Relaxed point defects in PSeSBrZn4 (I-4)

Each is one defect in a periodic cell, named by the atoms that it adds and removes. Nearby atoms may have rearranged, and its site needn't be the most stable one. Unless it was free, the lattice is the bulk crystal's, which may come from another functional.

Se in place of one Zn atom (Br6P6S6Se7Zn23, charge +2), relaxed in r2SCAN:
48
Lattice="2.8266 -8.4798 -5.5408 2.8266 8.4798 -5.5408 8.4798 -2.8266 5.5408" pbc="T T T"
S 5.668 -2.807 -8.331
S 5.483 2.863 -8.347
Br 8.756 -0.352 -8.091
Zn 4.215 -3.928 -6.901
Zn 4.292 1.525 -6.751
Zn 6.988 -1.716 -6.747
Se 5.599 -5.603 -5.597
P 2.865 2.856 -5.578
P 8.449 -2.938 -5.511
Se 5.679 -0.034 -5.537
Se 11.26 -0.032 -5.493
Zn 9.583 -1.378 -4.27
Zn 4.018 -1.334 -4.286
Zn 7.294 1.342 -4.288
Zn 4.027 4.333 -4.292
Se 4.019 -6.996 -4.223
Zn 12.929 -4.267 -4.204
Zn 7.288 -4.339 -4.148
Br 5.628 -2.838 -2.773
Br 11.319 -2.843 -2.77
S 2.832 0.045 -2.798
S 8.485 0.026 -2.783
Br 5.633 2.834 -2.761
S 8.541 5.594 -2.766
S 8.477 -5.702 -2.734
Zn 9.743 -9.98 -1.368
Zn 7.117 -6.899 -1.257
Zn 4.158 -4.454 -1.267
Zn 1.59 -1.137 -1.263
Zn 7.164 -1.142 -1.272
Zn 4.234 1.128 -1.322
Zn 9.831 1.193 -1.284
Zn 7.169 4.461 -1.251
Zn 9.767 -4.47 -1.238
P 11.282 -11.167 -0.027
P 5.634 -5.667 -0.036
P 11.282 -5.628 0.006
Se 2.833 -2.806 -0.007
Se 8.469 -2.804 -0.029
P 5.686 0.018 0.015
Se 8.556 2.864 0.002
Zn 9.999 -7.076 1.182
Zn 6.853 -4.176 1.203
Zn 10.137 -1.5 1.173
Zn 6.858 1.553 1.233
Zn 4.556 -1.531 1.263
Br 8.498 -0.014 2.749
Br 8.504 -5.555 2.814

Se in place of one Zn atom (Br6P6S6Se7Zn23, charge +1, atomic moments summing to 0.7 μB), loosely relaxed in r2SCAN:
48
Lattice="2.8266 -8.4798 -5.5408 2.8266 8.4798 -5.5408 8.4798 -2.8266 5.5408" pbc="T T T"
S 5.679 -2.744 -8.338
S 5.389 2.924 -8.171
Br 8.711 -0.253 -8.122
Zn 4.275 -3.917 -6.907
Zn 7.021 -1.661 -6.766
Zn 4.255 1.563 -6.673
Se 5.713 -5.609 -5.778
P 8.471 2.802 -5.571
P 8.456 -2.905 -5.51
Se 5.666 -0.037 -5.515
Se 11.286 -0.021 -5.49
P 2.799 2.847 -5.488
Se 3.99 -6.855 -4.404
Zn 4.023 -1.373 -4.293
Zn 9.618 -1.367 -4.28
Zn 7.318 1.314 -4.293
Zn 4.007 4.353 -4.28
Zn 7.286 -4.366 -4.22
Zn 12.962 -4.219 -4.238
S 8.469 -5.707 -2.762
Br 5.635 -2.889 -2.772
Br 11.317 -2.843 -2.752
S 2.84 -0.011 -2.794
S 8.495 0.001 -2.765
Br 5.682 2.832 -2.795
Zn 9.731 -10.022 -1.352
Zn 4.27 1.112 -1.364
Zn 7.127 -6.902 -1.26
Zn 9.786 -4.518 -1.25
Zn 1.578 -1.172 -1.251
Zn 7.179 -1.185 -1.253
Zn 9.818 1.189 -1.254
Zn 7.162 4.488 -1.258
Zn 4.103 -4.499 -1.218
P 11.299 -11.188 -0.093
P 11.298 -5.675 0.002
Se 2.831 -2.797 0.034
Se 8.484 -2.85 -0.018
P 5.69 -0.004 0.002
Se 8.546 2.891 0.007
Zn 10.058 -7.118 1.247
Zn 6.834 -4.185 1.22
Zn 10.101 -1.522 1.244
Zn 6.856 1.545 1.211
Zn 4.511 -1.482 1.293
Br 8.469 -5.575 2.816
S 5.686 -2.868 2.755
Br 8.466 -0.001 2.758

P in place of one Br atom (Br5P7S6Se6Zn24, charge -2), relaxed in r2SCAN:
48
Lattice="2.8266 -8.4798 -5.5408 2.8266 8.4798 -5.5408 8.4798 -2.8266 5.5408" pbc="T T T"
S 5.666 -2.867 -8.311
Br 8.477 -0.003 -8.314
S 5.64 2.831 -8.302
Zn 4.371 -4.008 -6.755
Zn 6.941 -1.697 -6.754
Zn 4.306 1.638 -6.76
P 8.527 -2.829 -5.565
Se 5.664 -5.69 -5.539
Se 5.674 0.012 -5.543
P 8.482 2.783 -5.545
P 2.839 2.878 -5.533
Se 5.624 5.638 -5.536
P 2.835 8.463 -5.53
Zn 4.004 -6.967 -4.291
Zn 12.993 -4.397 -4.3
Zn 7.306 -4.316 -4.343
Zn 3.989 -1.277 -4.328
Zn 9.601 -1.281 -4.297
Zn 7.094 1.605 -4.079
Zn 4.213 4.059 -4.06
S 8.486 -5.654 -2.792
Br 5.651 -2.83 -2.78
Br 11.3 -2.835 -2.776
S 2.853 0.021 -2.765
S 8.461 0.044 -2.782
P 5.653 2.822 -2.776
S 8.459 5.631 -2.76
Zn 4.433 1.377 -1.488
Zn 6.883 4.263 -1.483
Zn 7.158 -6.832 -1.269
Zn 9.808 -4.474 -1.27
Zn 9.787 -10.182 -1.248
Zn 4.157 -4.471 -1.214
Zn 1.557 -1.151 -1.239
Zn 7.162 -1.118 -1.237
Zn 9.761 1.17 -1.21
Se 8.487 -8.488 -0.002
P 11.305 -5.654 -0.005
Se 8.481 -2.822 -0.007
P 5.609 0.005 -0.009
Se 8.46 2.853 0.002
Zn 6.788 -4.141 1.22
Zn 4.488 -1.546 1.219
Zn 10.188 -1.506 1.223
Zn 6.848 1.476 1.218
Zn 10.118 -7.137 1.266
Br 8.483 -5.648 2.762
Br 8.479 -0.023 2.786

P in place of one Br atom (Br5P7S6Se6Zn24, charge -1, atomic moments summing to 0.6 μB), loosely relaxed in r2SCAN:
48
Lattice="2.8266 -8.4798 -5.5408 2.8266 8.4798 -5.5408 8.4798 -2.8266 5.5408" pbc="T T T"
S 5.667 -2.862 -8.301
S 5.637 2.835 -8.305
Zn 4.356 -4.002 -6.758
Zn 6.967 -1.693 -6.756
Zn 4.323 1.611 -6.786
Se 5.647 -5.682 -5.527
P 8.517 -2.848 -5.548
Se 5.683 0.001 -5.547
Se 11.316 -0.011 -5.537
P 2.865 2.831 -5.508
P 8.479 2.785 -5.54
Se 5.634 5.604 -5.504
P 2.835 8.463 -5.529
Zn 3.997 -6.973 -4.28
Zn 12.985 -4.382 -4.295
Zn 7.294 -4.327 -4.315
Zn 4.002 -1.282 -4.33
Zn 9.618 -1.294 -4.308
Zn 7.114 1.561 -4.104
Zn 4.17 4.098 -4.057
Br 5.654 -8.483 -2.776
S 8.478 -5.662 -2.776
Br 5.651 -2.826 -2.777
Br 11.304 -2.837 -2.777
S 2.84 0 -2.76
S 8.498 0.053 -2.77
P 5.689 2.778 -2.76
Zn 4.328 1.399 -1.486
Zn 6.909 4.306 -1.494
Zn 7.154 -6.849 -1.256
Zn 9.807 -4.472 -1.274
Zn 7.169 -1.119 -1.269
Zn 9.783 -10.178 -1.245
Zn 4.17 -4.48 -1.238
Zn 1.546 -1.165 -1.226
Zn 9.8 1.192 -1.209
P 11.301 -5.645 -0.002
Se 8.467 -2.815 -0.016
P 5.631 0.044 -0.044
Se 8.463 2.859 -0.021
Zn 6.79 -4.141 1.221
Zn 4.468 -1.501 1.202
Zn 10.155 -1.526 1.232
Zn 6.858 1.497 1.238
Zn 10.12 -7.137 1.259
Br 8.482 -5.649 2.773
S 5.631 -2.814 2.754
Br 8.469 -0.022 2.774

P in place of one Zn atom (Br6P7S6Se6Zn23, charge +3), loosely relaxed in r2SCAN:
48
Lattice="2.8266 -8.4798 -5.5408 2.8266 8.4798 -5.5408 8.4798 -2.8266 5.5408" pbc="T T T"
S 5.667 -2.86 -8.34
Br 8.47 -0.056 -8.286
Zn 4.123 -3.897 -6.979
Zn 6.951 -1.712 -6.767
Zn 4.3 1.464 -6.794
P 2.904 2.835 -5.644
P 2.883 -8.382 -5.501
Se 5.47 -5.752 -5.461
P 8.429 -2.925 -5.544
P 2.82 -2.797 -5.509
Se 11.227 -0.051 -5.483
Se 5.683 -0.041 -5.532
P 8.49 2.807 -5.508
P 3.943 -6.933 -4.405
Zn 9.525 -1.389 -4.252
Zn 4.018 -1.304 -4.278
Zn 7.271 1.342 -4.264
Zn 4.042 4.281 -4.314
Zn 12.914 -4.295 -4.187
Zn 7.328 -4.277 -4.091
S 2.94 -5.845 -2.979
Br 11.309 -2.875 -2.784
Br 5.641 -2.818 -2.757
S 2.814 0.039 -2.799
S 8.467 0.024 -2.762
S 8.485 -5.688 -2.718
Br 5.618 2.821 -2.74
S 8.539 5.64 -2.712
Zn 4.247 1.072 -1.35
Zn 9.772 -9.944 -1.328
Zn 7.121 -6.862 -1.251
Zn 1.601 -1.179 -1.276
Zn 9.84 1.187 -1.287
Zn 9.757 -4.462 -1.208
Zn 4.293 -4.367 -1.204
Zn 7.179 -1.112 -1.214
Zn 7.179 4.448 -1.224
Se 2.85 -2.813 0.014
Se 8.472 -2.798 0.004
Se 8.566 2.855 0
P 5.674 0.035 0.059
Zn 9.985 -7.081 1.137
Zn 10.192 -1.495 1.134
Zn 6.864 1.586 1.231
Zn 6.854 -4.144 1.255
Zn 4.528 -1.495 1.303
Br 8.49 -0.014 2.747
Br 8.548 -5.598 2.805

P in place of one Zn atom (Br6P7S6Se6Zn23, charge +1), loosely relaxed in r2SCAN:
48
Lattice="2.8266 -8.4798 -5.5408 2.8266 8.4798 -5.5408 8.4798 -2.8266 5.5408" pbc="T T T"
S 5.673 -2.812 -8.343
Br 8.818 -0.428 -8.042
Zn 4.219 -3.935 -6.905
Zn 4.34 1.57 -6.828
Zn 6.998 -1.739 -6.745
Se 5.677 -0.023 -5.566
P 2.882 2.833 -5.607
P 2.866 -8.259 -5.492
Se 5.443 -5.667 -5.537
P 8.431 -2.966 -5.474
Se 11.275 -0.024 -5.473
Zn 9.576 -1.38 -4.281
Zn 3.99 -1.298 -4.312
Zn 7.281 1.348 -4.297
Zn 4.031 4.319 -4.309
Zn 7.226 -4.413 -4.198
Zn 12.985 -4.212 -4.236
P 4.07 -7.012 -4.127
S 2.784 -5.648 -2.942
Br 5.623 -2.815 -2.795
Br 11.303 -2.831 -2.776
S 2.806 0.044 -2.794
S 8.479 0.036 -2.785
S 8.57 5.579 -2.75
S 8.449 -5.719 -2.74
Br 5.608 2.82 -2.741
Zn 9.777 -10.024 -1.302
Zn 4.17 -4.456 -1.302
Zn 9.733 -4.455 -1.264
Zn 7.148 -1.11 -1.264
Zn 4.148 1.142 -1.262
Zn 9.838 1.2 -1.278
Zn 7.111 -6.93 -1.25
Zn 1.564 -1.091 -1.188
Zn 7.164 4.471 -1.239
P 5.634 -5.668 -0.045
P 11.274 -5.595 -0.036
Se 2.846 -2.816 -0.021
Se 8.452 -2.787 -0.032
P 5.654 0.028 0.02
Se 8.567 2.878 0.012
Zn 10.044 -7.069 1.159
Zn 6.861 -4.193 1.21
Zn 10.139 -1.48 1.174
Zn 6.858 1.558 1.22
Zn 4.571 -1.553 1.278
Br 8.471 0.01 2.733
Br 8.515 -5.562 2.812

P in place of one Zn atom (Br6P7S6Se6Zn23, charge +2, atomic moments summing to 0.6 μB), loosely relaxed in r2SCAN:
48
Lattice="2.8266 -8.4798 -5.5408 2.8266 8.4798 -5.5408 8.4798 -2.8266 5.5408" pbc="T T T"
S 5.673 -2.848 -8.324
Br 8.644 -0.242 -8.157
Zn 4.163 -3.923 -6.926
Zn 4.325 1.522 -6.821
Zn 6.977 -1.73 -6.744
Se 5.68 -0.03 -5.551
P 2.899 2.84 -5.629
P 2.859 -8.331 -5.506
Se 5.47 -5.696 -5.506
P 8.427 -2.961 -5.504
Se 11.247 -0.045 -5.466
P 8.478 2.811 -5.544
P 3.985 -6.948 -4.309
Zn 9.533 -1.392 -4.263
Zn 4.009 -1.303 -4.295
Zn 7.274 1.348 -4.28
Zn 4.039 4.31 -4.313
Zn 12.961 -4.269 -4.2
Zn 7.258 -4.358 -4.145
S 2.863 -5.739 -2.962
Br 5.634 -2.817 -2.777
Br 11.314 -2.849 -2.789
S 2.815 0.043 -2.797
S 8.467 0.031 -2.771
S 8.461 -5.705 -2.727
Br 5.613 2.821 -2.741
S 8.562 5.609 -2.722
Zn 9.776 -9.97 -1.316
Zn 4.247 -4.415 -1.269
Zn 4.199 1.111 -1.301
Zn 9.837 1.192 -1.282
Zn 7.119 -6.9 -1.243
Zn 9.737 -4.441 -1.246
Zn 1.581 -1.133 -1.235
Zn 7.151 -1.102 -1.237
Zn 7.177 4.455 -1.225
P 11.273 -5.596 -0.006
Se 2.856 -2.816 -0.013
Se 8.453 -2.785 -0.017
P 5.657 0.031 0.049
Se 8.571 2.864 0.012
Zn 10.031 -7.09 1.146
Zn 10.178 -1.5 1.137
Zn 6.865 -4.17 1.238
Zn 6.857 1.575 1.226
Zn 4.545 -1.522 1.31
Br 8.487 -0.003 2.733
Br 8.541 -5.587 2.808

Zn in place of one Br atom (Br5P6S6Se6Zn25, charge -1), relaxed in r2SCAN:
48
Lattice="2.8266 -8.4798 -5.5408 2.8266 8.4798 -5.5408 8.4798 -2.8266 5.5408" pbc="T T T"
S 5.643 -2.877 -8.191
S 5.591 2.842 -8.243
Zn 4.236 -3.936 -6.681
Zn 7 -1.666 -6.697
Zn 4.403 1.606 -6.64
P 8.602 -2.974 -5.703
P 2.857 2.79 -5.456
P 2.837 8.455 -5.522
Se 5.506 -5.63 -5.446
Se 5.784 0.047 -5.375
Se 5.613 5.57 -5.399
Zn 7.327 -4.36 -4.389
Zn 9.721 -1.445 -4.385
Zn 4.003 -1.265 -4.324
Zn 3.918 -6.994 -4.198
Zn 13.058 -4.399 -4.248
Zn 7.56 1.674 -3.966
Zn 3.688 3.534 -3.449
Br 5.651 -8.47 -2.782
S 8.5 -5.664 -2.839
Br 5.672 -2.832 -2.849
S 2.677 -0.077 -2.789
S 8.638 -0.041 -2.821
Br 11.239 2.829 -2.769
Br 11.361 -2.857 -2.748
Zn 5.824 2.702 -2.561
Zn 3.916 1.514 -1.599
Zn 7.347 4.371 -1.538
Zn 7.082 -1.053 -1.403
Zn 9.877 -10.122 -1.291
Zn 7.186 -6.863 -1.314
Zn 9.774 -4.438 -1.315
Zn 4.102 -4.427 -1.189
Zn 1.529 -1.288 -1.151
Zn 9.881 1.14 -1.201
P 5.536 0.237 -0.31
Se 8.395 -2.753 -0.159
P 5.716 -5.623 -0.095
Se 8.508 -8.494 -0.026
Se 8.58 2.831 0.006
P 11.195 -5.592 0.053
Zn 4.468 -1.389 0.954
Zn 6.798 -4.05 1.128
Zn 6.803 1.536 1.095
Zn 10.071 -1.6 1.151
Zn 10.064 -7.123 1.327
S 5.721 -2.647 2.624
Br 8.438 0.032 2.709

Zn in place of one Br atom (Br5P6S6Se6Zn25, charge -3), relaxed in r2SCAN:
48
Lattice="2.8266 -8.4798 -5.5408 2.8266 8.4798 -5.5408 8.4798 -2.8266 5.5408" pbc="T T T"
S 5.576 -2.874 -8.23
S 5.604 2.832 -8.239
Zn 4.259 -4.002 -6.692
Zn 6.897 -1.727 -6.713
Zn 4.351 1.657 -6.626
P 8.548 -2.78 -5.554
Se 5.569 -5.67 -5.485
Se 5.704 -0.032 -5.502
P 8.521 2.696 -5.548
P 2.856 8.445 -5.506
P 2.91 2.868 -5.352
Se 5.66 5.588 -5.435
Zn 7.301 -4.315 -4.409
Zn 12.979 -4.441 -4.327
Zn 3.992 -1.315 -4.328
Zn 9.719 -1.322 -4.297
Zn 3.968 -6.983 -4.212
Zn 7.337 1.339 -4.002
Zn 3.866 3.591 -3.292
S 8.523 -5.636 -2.868
Br 5.675 -8.472 -2.795
Br 5.649 -2.834 -2.788
S 2.7 -0.111 -2.81
Br 11.376 -2.862 -2.724
S 8.732 -0.068 -2.682
Zn 6.021 2.708 -2.749
Br 11.281 2.819 -2.743
Zn 4.145 1.49 -1.806
Zn 6.749 4.703 -1.845
Zn 9.896 -10.149 -1.289
Zn 7.206 -6.817 -1.34
Zn 9.782 -4.447 -1.304
Zn 7.157 -1.04 -1.299
Zn 4.151 -4.502 -1.122
Zn 1.574 -1.268 -1.149
Zn 9.868 1.197 -1.058
P 5.544 0.215 -0.281
Se 8.399 -2.819 -0.068
Se 8.475 2.94 -0.122
Se 8.533 -8.491 -0.039
P 11.207 -5.643 0.033
Zn 4.524 -1.392 0.983
Zn 6.825 1.6 1.013
Zn 6.726 -4.149 1.2
Zn 10.114 -1.579 1.162
Zn 10.069 -7.137 1.332
S 5.733 -2.608 2.633
Br 8.472 0.034 2.716

Zn in place of one Br atom (Br5P6S6Se6Zn25, charge -2, atomic moments summing to 0.5 μB), relaxed in r2SCAN:
48
Lattice="2.8266 -8.4798 -5.5408 2.8266 8.4798 -5.5408 8.4798 -2.8266 5.5408" pbc="T T T"
S 5.639 -2.908 -8.218
S 5.595 2.843 -8.249
Zn 4.246 -3.961 -6.69
Zn 6.981 -1.716 -6.729
Zn 4.358 1.626 -6.665
P 8.59 -2.86 -5.598
Se 5.731 -0.02 -5.496
P 2.858 8.456 -5.51
Se 5.536 -5.628 -5.442
P 2.852 2.817 -5.443
Se 5.653 5.574 -5.406
Zn 7.313 -4.31 -4.374
Zn 13.054 -4.412 -4.259
Zn 9.705 -1.357 -4.317
Zn 3.997 -1.279 -4.31
Zn 3.953 -6.987 -4.197
Zn 7.361 1.468 -4.106
Zn 3.712 3.467 -3.384
Br 5.673 -8.47 -2.797
S 8.503 -5.65 -2.847
Br 5.655 -2.804 -2.812
S 2.692 -0.078 -2.786
S 8.644 -0.016 -2.775
Br 11.27 2.84 -2.763
Br 11.362 -2.85 -2.74
Zn 5.945 2.717 -2.671
Zn 4.016 1.554 -1.666
Zn 7.133 4.454 -1.562
Zn 7.118 -1.035 -1.353
Zn 9.89 -10.14 -1.29
Zn 7.198 -6.86 -1.326
Zn 9.775 -4.44 -1.313
Zn 4.13 -4.466 -1.163
Zn 9.861 1.185 -1.173
Zn 1.57 -1.276 -1.133
P 5.539 0.24 -0.294
P 5.709 -5.704 -0.065
Se 8.381 -2.792 -0.117
Se 8.526 -8.497 -0.028
P 11.207 -5.6 0.041
Se 8.555 2.898 -0.025
Zn 4.512 -1.393 0.981
Zn 10.082 -1.605 1.147
Zn 6.809 1.584 1.058
Zn 6.756 -4.115 1.177
Zn 10.075 -7.127 1.312
S 5.721 -2.647 2.647
Br 8.455 0.041 2.712

Zn in place of one S atom (Br6P6S5Se6Zn25, charge +2), relaxed in r2SCAN:
48
Lattice="2.8266 -8.4798 -5.5408 2.8266 8.4798 -5.5408 8.4798 -2.8266 5.5408" pbc="T T T"
Zn 4.898 1.787 -9.257
S 5.606 -2.858 -8.298
Br 8.463 -0.017 -8.289
Zn 4.266 -4.061 -6.811
Zn 4.293 1.673 -6.838
Zn 6.861 -1.702 -6.73
Se 5.754 -5.618 -5.601
P 8.44 -2.834 -5.559
Se 5.589 0.024 -5.571
Se 11.221 -0.027 -5.555
P 2.849 -2.885 -5.47
P 14.045 -2.802 -5.489
P 8.472 2.791 -5.511
Se 5.582 5.731 -5.479
Zn 4.499 -7.307 -4.599
Zn 3.96 -1.296 -4.275
Zn 9.539 -1.333 -4.273
Zn 7.218 1.323 -4.282
Zn 3.984 4.292 -4.25
Zn 12.89 -4.393 -4.245
Zn 7.354 -4.323 -4.236
S 8.496 -5.673 -2.752
Br 11.209 -2.916 -2.769
Br 5.635 -2.817 -2.764
S 2.807 0.032 -2.756
S 8.438 0.021 -2.77
Br 5.661 2.84 -2.797
Br 11.323 2.837 -2.721
Zn 9.813 -10.057 -1.333
Zn 7.107 -6.784 -1.313
Zn 1.482 -1.148 -1.283
Zn 4.252 1.173 -1.32
Zn 9.799 -4.544 -1.184
Zn 7.189 -1.189 -1.224
Zn 9.754 1.159 -1.234
Zn 7.147 4.496 -1.247
Zn 4.43 -4.088 -0.951
Se 8.493 -2.854 0.017
P 5.669 -0.018 -0.001
P 11.309 0.025 -0.031
Se 8.457 2.831 -0.017
Zn 9.919 -7.05 1.21
Zn 10.156 -1.506 1.209
Zn 6.821 1.503 1.234
Zn 6.858 -4.172 1.269
Zn 4.505 -1.479 1.289
S 5.669 -2.835 2.776
Br 8.474 -0.013 2.768

Zn in place of one S atom (Br6P6S5Se6Zn25, charge +4), relaxed in r2SCAN:
48
Lattice="2.8266 -8.4798 -5.5408 2.8266 8.4798 -5.5408 8.4798 -2.8266 5.5408" pbc="T T T"
S 5.688 -2.886 -8.262
Br 8.47 0.027 -8.269
Zn 4.288 -4.027 -6.786
Zn 6.965 -1.738 -6.749
Zn 4.095 1.296 -6.289
Se 5.731 -5.572 -5.545
P 2.896 -2.771 -5.496
P 8.533 -2.835 -5.546
Se 11.273 -0.028 -5.51
P 8.487 2.795 -5.465
P 2.823 2.907 -5.499
Se 5.737 -0.091 -5.42
Se 5.6 5.73 -5.433
Zn 4.505 -7.32 -4.635
Zn 13.084 -4.599 -4.354
Zn 12.523 -1.72 -4.449
Zn 9.401 -1.195 -4.304
Zn 7.383 -4.282 -4.244
Zn 7.228 1.393 -4.18
Zn 4.08 4.249 -4.172
Zn 4.013 -1.316 -4.148
S 8.544 -5.624 -2.759
Br 5.658 -2.834 -2.728
Br 11.401 -2.84 -2.653
S 2.82 0.082 -2.743
S 8.428 0.059 -2.712
Br 5.693 2.861 -2.74
Br 11.296 2.873 -2.715
Zn 6.92 -6.577 -1.538
Zn 1.608 -1.28 -1.391
Zn 4.222 1.232 -1.273
Zn 7.132 -1.157 -1.219
Zn 9.771 1.154 -1.229
Zn 7.217 4.494 -1.245
Zn 9.731 -4.515 -1.111
Zn 4.466 -4.059 -0.883
Se 8.483 -2.787 0.012
P 5.647 0.031 0.008
Se 8.489 2.825 -0.007
P 11.305 5.601 -0.028
Zn 9.738 -6.748 0.991
Zn 6.874 -4.123 1.239
Zn 6.827 1.522 1.221
Zn 10.111 -1.462 1.254
Zn 4.503 -1.427 1.286
S 5.662 -2.822 2.74
Br 8.5 0.042 2.776
Zn 7.153 -1.639 3.967

Zn in place of one S atom (Br6P6S5Se6Zn25, charge -2), loosely relaxed in r2SCAN:
48
Lattice="2.8266 -8.4798 -5.5408 2.8266 8.4798 -5.5408 8.4798 -2.8266 5.5408" pbc="T T T"
Br 8.49 -0.19 -8.414
Zn 4.905 2.671 -8.412
S 5.642 -2.658 -8.325
Zn 4.348 -3.898 -6.869
Zn 7.022 -1.588 -6.783
Zn 4.563 1.815 -6.293
Se 5.728 -5.567 -5.755
P 8.506 -2.815 -5.557
P 8.418 2.726 -5.552
P 2.864 -8.227 -5.438
Se 5.668 -0.134 -5.295
P 2.763 2.829 -5.29
Zn 3.974 -6.434 -4.259
Zn 7.245 -4.255 -4.331
Zn 12.941 -4.128 -4.297
Zn 9.704 -1.322 -4.312
Zn 3.972 4.488 -4.3
Zn 3.949 -1.466 -4.169
Zn 7.403 1.21 -4.205
S 8.4 -5.634 -2.832
Br 11.24 -2.788 -2.776
Br 5.734 2.791 -2.763
S 8.467 5.589 -2.84
Br 5.696 -2.883 -2.738
S 2.768 -0.065 -2.709
S 8.595 -0.046 -2.679
Br 11.207 2.902 -2.711
Zn 4.225 -5.854 -1.845
Zn 7.028 -6.874 -1.385
Zn 9.765 -4.426 -1.36
Zn 9.777 -10.205 -1.318
Zn 7.139 -1.217 -1.266
Zn 4.188 1.152 -1.318
Zn 7.161 4.457 -1.262
Zn 9.936 1.2 -1.201
Zn 1.491 -1.13 -0.998
Se 8.335 -8.532 -0.279
P 11.266 -5.594 -0.118
Se 2.812 -2.932 -0.12
Se 8.454 -2.857 0.022
P 5.639 -0.031 -0.013
Se 8.511 2.86 0.035
Zn 10.16 -7.32 0.848
Zn 4.399 -1.603 1.147
Zn 6.806 -4.245 1.2
Zn 6.796 1.522 1.21
Zn 10.047 -1.538 1.375
Br 8.378 0.045 2.776

Zn in place of one S atom (Br6P6S5Se6Zn25, charge -4), loosely relaxed in r2SCAN:
48
Lattice="2.8266 -8.4798 -5.5408 2.8266 8.4798 -5.5408 8.4798 -2.8266 5.5408" pbc="T T T"
Br 8.511 -0.151 -8.355
S 5.617 -2.714 -8.307
Zn 4.378 -3.943 -6.765
Zn 6.989 -1.58 -6.79
Zn 4.608 2.016 -6.482
Se 5.687 -5.678 -5.656
P 8.462 -2.859 -5.59
Se 5.673 5.573 -5.561
Se 5.713 -0.034 -5.389
P 2.756 2.829 -5.332
Zn 9.686 -1.342 -4.391
Zn 7.273 -4.343 -4.322
Zn 12.922 -4.221 -4.338
Zn 4.026 -1.323 -4.322
Zn 7.475 1.317 -4.344
Zn 3.966 4.471 -4.306
Zn 3.837 -6.753 -4.12
Zn 2.686 -3.939 -3.572
Zn 12.946 -0.389 -3.294
S 8.407 -5.705 -2.79
Br 11.116 -2.979 -2.84
Br 5.843 -2.807 -2.778
S 8.58 -0.009 -2.763
Br 5.723 2.8 -2.782
Br 11.105 2.89 -2.755
S 2.813 -0.071 -2.744
Zn 3.759 -5.475 -1.976
Zn 9.748 -4.514 -1.287
Zn 7.183 -1.208 -1.313
Zn 4.191 1.157 -1.308
Zn 7.155 4.465 -1.298
Zn 9.736 -10.185 -1.244
Zn 7.046 -6.918 -1.213
Zn 1.452 -1.313 -1.176
Zn 9.916 1.171 -1.244
P 5.495 -5.601 -0.202
Se 8.456 -8.497 -0.071
P 11.309 -5.608 -0.056
Se 8.459 -2.863 0.022
P 5.665 -0.046 -0.035
P 0.045 0.057 -0.03
Se 8.462 2.809 -0.008
Zn 6.714 -4.258 1.165
Zn 4.38 -1.533 1.2
Zn 6.793 1.486 1.236
Zn 10.078 -1.565 1.331
S 5.633 -2.844 2.717
Br 8.398 0.033 2.788

Zn in place of one S atom (Br6P6S5Se6Zn25, charge +1, atomic moments summing to 0.5 μB), relaxed in r2SCAN:
48
Lattice="2.8266 -8.4798 -5.5408 2.8266 8.4798 -5.5408 8.4798 -2.8266 5.5408" pbc="T T T"
S 5.673 -2.728 -8.336
Zn 5.615 2.782 -8.24
Zn 4.371 -3.944 -6.891
Zn 7.054 -1.609 -6.83
Zn 4.346 1.576 -6.39
Se 5.688 -5.613 -5.67
Se 11.204 -0.08 -5.661
P 8.475 -2.834 -5.538
P 8.504 2.716 -5.502
Se 5.559 5.704 -5.51
Se 5.683 -0.112 -5.413
Zn 3.87 -6.82 -4.738
Zn 7.27 -4.304 -4.285
Zn 12.891 -4.282 -4.281
Zn 3.984 -1.446 -4.205
Zn 9.662 -1.393 -4.231
Zn 7.315 1.268 -4.209
Zn 3.977 4.344 -4.237
Br 5.537 -8.415 -2.855
S 8.387 5.585 -2.852
S 8.445 -5.656 -2.8
S 2.793 -0.039 -2.79
Br 11.334 2.74 -2.822
Br 5.648 2.808 -2.796
Br 5.561 -2.941 -2.717
Br 11.348 -2.785 -2.723
S 8.502 -0.049 -2.72
Zn 9.698 -10.196 -1.377
Zn 7.079 -6.875 -1.372
Zn 1.401 -1.234 -1.358
Zn 9.767 -4.495 -1.278
Zn 4.165 1.134 -1.319
Zn 9.828 1.228 -1.292
Zn 7.158 -1.204 -1.207
Zn 7.134 4.445 -1.244
Zn 4.158 -4.415 -0.913
P 11.329 -5.658 -0.077
P 11.207 5.616 -0.116
Se 8.46 -2.877 0.008
P 5.63 -0.014 -0.018
Se 8.47 2.819 0.002
P 11.242 0.045 0.066
Zn 10.298 -7.471 0.761
Zn 4.423 -1.463 1.249
Zn 6.804 1.499 1.217
Zn 6.851 -4.227 1.271
Zn 10.075 -1.523 1.266
Br 8.434 -0.013 2.74

Zn in place of one S atom (Br6P6S5Se6Zn25, charge +3, atomic moments summing to 0.5 μB), relaxed in r2SCAN:
48
Lattice="2.8266 -8.4798 -5.5408 2.8266 8.4798 -5.5408 8.4798 -2.8266 5.5408" pbc="T T T"
S 5.639 -2.892 -8.298
Br 8.467 0.003 -8.275
Zn 4.279 -4.068 -6.81
Zn 6.923 -1.737 -6.769
Zn 4.178 1.422 -6.606
Se 5.719 -5.615 -5.554
P 8.474 -2.86 -5.56
P 2.883 -2.837 -5.492
P 14.033 -2.828 -5.499
Se 5.672 -0.047 -5.516
Se 11.237 -0.043 -5.534
P 8.484 2.799 -5.496
Se 5.587 5.747 -5.463
Zn 4.428 -7.276 -4.55
Zn 12.948 -4.484 -4.283
Zn 9.487 -1.317 -4.277
Zn 7.353 -4.325 -4.239
Zn 3.99 -1.313 -4.21
Zn 7.23 1.364 -4.239
Zn 4.031 4.268 -4.246
Zn 13.077 -1.141 -3.994
S 8.533 -5.659 -2.757
Br 11.316 -2.861 -2.785
Br 5.651 -2.818 -2.756
S 8.438 0.026 -2.764
S 2.816 0.065 -2.758
Br 5.659 2.845 -2.783
Zn 9.824 -10.089 -1.395
Zn 7.068 -6.716 -1.38
Zn 1.535 -1.141 -1.291
Zn 4.226 1.206 -1.281
Zn 9.767 1.166 -1.272
Zn 7.175 4.477 -1.255
Zn 7.16 -1.166 -1.229
Zn 9.765 -4.538 -1.143
Zn 4.467 -4.043 -0.903
Se 8.487 -2.825 0.004
P 5.661 0.007 0.008
P 11.312 0.049 -0.043
Se 8.472 2.808 -0.024
Zn 9.851 -6.913 1.114
Zn 10.139 -1.485 1.204
Zn 6.849 1.489 1.244
Zn 6.873 -4.156 1.265
Zn 4.501 -1.45 1.292
Br 8.498 -5.605 2.825
S 5.658 -2.837 2.756
Br 8.488 -0.023 2.784
